Relaxed crystal structures

Nb7B2C6 (P-3m1), relaxed in r2SCAN:
{"group": "P-3m1", "cell": {"a": 3.151, "c": 18.921}, "sites": [["Nb", "2c", 0, 0, 0.0875], ["Nb", "2d", "1/3", "2/3", 0.226], ["Nb", "2d", "1/3", "2/3", 0.6373], ["Nb", "1b", 0, 0, 0.5], ["B", "2d", "1/3", "2/3", 0.0002], ["C", "2d", "1/3", "2/3", 0.8429], ["C", "2c", 0, 0, 0.2933], ["C", "2d", "1/3", "2/3", 0.4316]]}

Ta3Nb4B2C6 (P-3m1), relaxed in r2SCAN:
{"group": "P-3m1", "cell": {"a": 3.144, "c": 18.905}, "sites": [["Nb", "2c", 0, 0, 0.0877], ["Nb", "2d", "1/3", "2/3", 0.227], ["Ta", "2d", "1/3", "2/3", 0.637], ["Ta", "1b", 0, 0, 0.5], ["B", "2d", "1/3", "2/3", 0.0004], ["C", "2d", "1/3", "2/3", 0.8425], ["C", "2c", 0, 0, 0.2951], ["C", "2d", "1/3", "2/3", 0.4319]]}

Ta3Nb4B2C6 (P-6m2), relaxed in r2SCAN:
{"group": "P-6m2", "cell": {"a": 3.109, "c": 19.285}, "sites": [["B", "1c", "1/3", "2/3", 0], ["B", "1e", "2/3", "1/3", 0], ["Nb", "2g", 0, 0, 0.0869], ["C", "2i", "2/3", "1/3", 0.1559], ["Ta", "2h", "1/3", "2/3", 0.2265], ["C", "2i", "2/3", "1/3", 0.2958], ["Nb", "2g", 0, 0, 0.3629], ["C", "2h", "1/3", "2/3", 0.4303], ["Ta", "1f", "2/3", "1/3", 0.5]]}

Nb3WB2C3 (R3m), relaxed in r2SCAN:
{"group": "R3m", "cell": {"a": 3.084, "c": 33.849}, "sites": [["B", "3a", 0, 0, 0.3333], ["B", "3a", 0, 0, 0.6662], ["Nb", "3a", 0, 0, 0.0482], ["C", "3a", 0, 0, 0.7564], ["W", "3a", 0, 0, 0.4619], ["C", "3a", 0, 0, 0.8324], ["Nb", "3a", 0, 0, 0.2055], ["C", "3a", 0, 0, 0.5768], ["Nb", "3a", 0, 0, 0.9496]]}

Nb4BC4 (P3m1), relaxed in r2SCAN:
{"group": "P3m1", "cell": {"a": 3.075, "c": 11.495}, "sites": [["B", "1b", "1/3", "2/3", 0.005], ["C", "1c", "2/3", "1/3", 1.0121], ["Nb", "1a", 0, 0, 0.1628], ["C", "1c", "2/3", "1/3", 0.2747], ["Nb", "1b", "1/3", "2/3", 0.3944], ["C", "1a", 0, 0, 0.507], ["Nb", "1c", "2/3", "1/3", 0.6198], ["C", "1b", "1/3", "2/3", 0.7381], ["Nb", "1a", 0, 0, 0.8506]]}

Ta3Nb4B2C6 (R-3m), relaxed in r2SCAN:
{"group": "R-3m", "cell": {"a": 3.129, "c": 57.15}, "sites": [["B", "6c", 0, 0, 0.3332], ["Nb", "6c", 0, 0, 0.0289], ["C", "6c", 0, 0, 0.7193], ["Ta", "6c", 0, 0, 0.4085], ["C", "6c", 0, 0, 0.0968], ["Nb", "6c", 0, 0, 0.7873], ["C", "6c", 0, 0, 0.1446], ["Ta", "3b", 0, 0, 0.5]]}

Ta2Nb3B4N3 (P-6m2), relaxed in r2SCAN:
{"group": "P-6m2", "cell": {"a": 3.014, "c": 15.205}, "sites": [["Nb", "1a", 0, 0, 0], ["B", "2h", "1/3", "2/3", 0.1111], ["B", "2i", "2/3", "1/3", 0.1143], ["Nb", "2g", 0, 0, 0.2225], ["N", "2i", "2/3", "1/3", 0.3177], ["Ta", "2h", "1/3", "2/3", 0.4061], ["N", "1f", "2/3", "1/3", 0.5]]}
